Relaxed structures: AlAs0.1875Sb0.8125/InAs on GaSb(001)

Each layer is strained to the substrate's lattice, and an alloy is one quasirandom cell.

A superlattice of the two layers (Al24As29In24Sb19), relaxed in r2SCAN:
96
Lattice="8.6394 0 0 0 8.6394 0 0 0 36.272" pbc="T T T"
Al 8.638 4.32 0.731
Al 0.097 0.004 0.798
Al 4.217 0.028 0.842
Al 4.32 4.293 0.777
As 2.135 0.029 2.25
Sb 6.499 0.024 2.255
Sb 2.138 4.3 2.276
Sb 6.502 4.293 2.314
Al 2.149 6.595 3.648
Al 2.061 2.055 3.746
Al 6.485 6.51 3.783
Al 6.6 2.122 3.876
Sb 4.289 2.119 5.247
As 0.052 2.109 5.264
Sb 0.043 6.51 5.264
Sb 4.274 6.524 5.252
Al 0.03 4.206 6.651
Al 4.3 4.316 6.732
Al 4.208 0.009 6.85
Al 0.102 0.093 6.763
As 2.136 0.019 8.239
Sb 6.495 0.017 8.236
Sb 6.503 4.303 8.242
Sb 2.142 4.306 8.254
Al 2.157 2.05 9.69
Al 2.143 6.594 9.669
Al 6.479 2.139 9.81
Al 6.495 6.502 9.784
Sb 0.041 2.119 11.294
Sb 4.275 2.118 11.292
Sb 0.042 6.526 11.291
Sb 4.278 6.523 11.292
Al 0.035 4.323 12.769
Al 4.284 4.306 12.792
Al 0.104 0.002 12.903
Al 4.209 0.018 12.921
Sb 6.49 0.019 14.346
Sb 6.495 4.294 14.3
As 2.141 0.027 14.357
Sb 2.145 4.307 14.364
Al 2.06 2.059 15.848
Al 6.474 6.469 15.829
Al 2.158 6.596 15.757
Al 6.597 2.161 15.919
As 0.026 2.137 17.3
Sb 4.31 2.14 17.301
Sb 0.017 6.495 17.309
Sb 4.296 6.499 17.324
In 0.029 4.23 18.945
In 8.636 0.083 18.983
In 4.29 4.306 19.039
In 4.327 0.013 19.08
As 2.135 0.02 20.545
As 2.134 4.297 20.547
As 6.504 4.298 20.493
As 6.508 0.021 20.552
In 2.134 6.479 22.044
In 6.507 6.464 22.029
In 2.156 2.157 22.088
In 6.484 2.175 22.072
As 4.324 6.476 23.538
As 4.324 2.163 23.589
As 8.636 2.163 23.6
As 8.636 6.475 23.589
In 0 4.322 25.114
In 4.32 4.332 25.093
In 4.322 8.627 25.088
In 8.637 8.637 25.108
As 2.165 4.323 26.623
As 6.475 4.323 26.622
As 2.165 8.636 26.622
As 6.475 8.636 26.621
In 2.162 2.162 28.143
In 6.478 2.16 28.138
In 2.161 6.477 28.148
In 6.478 6.479 28.142
As 4.323 2.164 29.664
As 8.636 2.164 29.666
As 4.323 6.476 29.664
As 8.636 6.475 29.664
In 4.319 -0.001 31.174
In 4.335 4.321 31.19
In 8.624 4.323 31.197
In 0.001 8.636 31.18
As 2.164 4.325 32.69
As 6.475 4.325 32.749
As 2.164 8.634 32.694
As 6.475 8.634 32.695
In 6.477 2.132 34.237
In 2.16 2.164 34.196
In 2.174 6.476 34.218
In 6.466 6.508 34.258
As 0.018 2.144 35.75
As 4.299 2.143 35.76
As 0.02 6.498 35.758
As 4.3 6.496 35.813
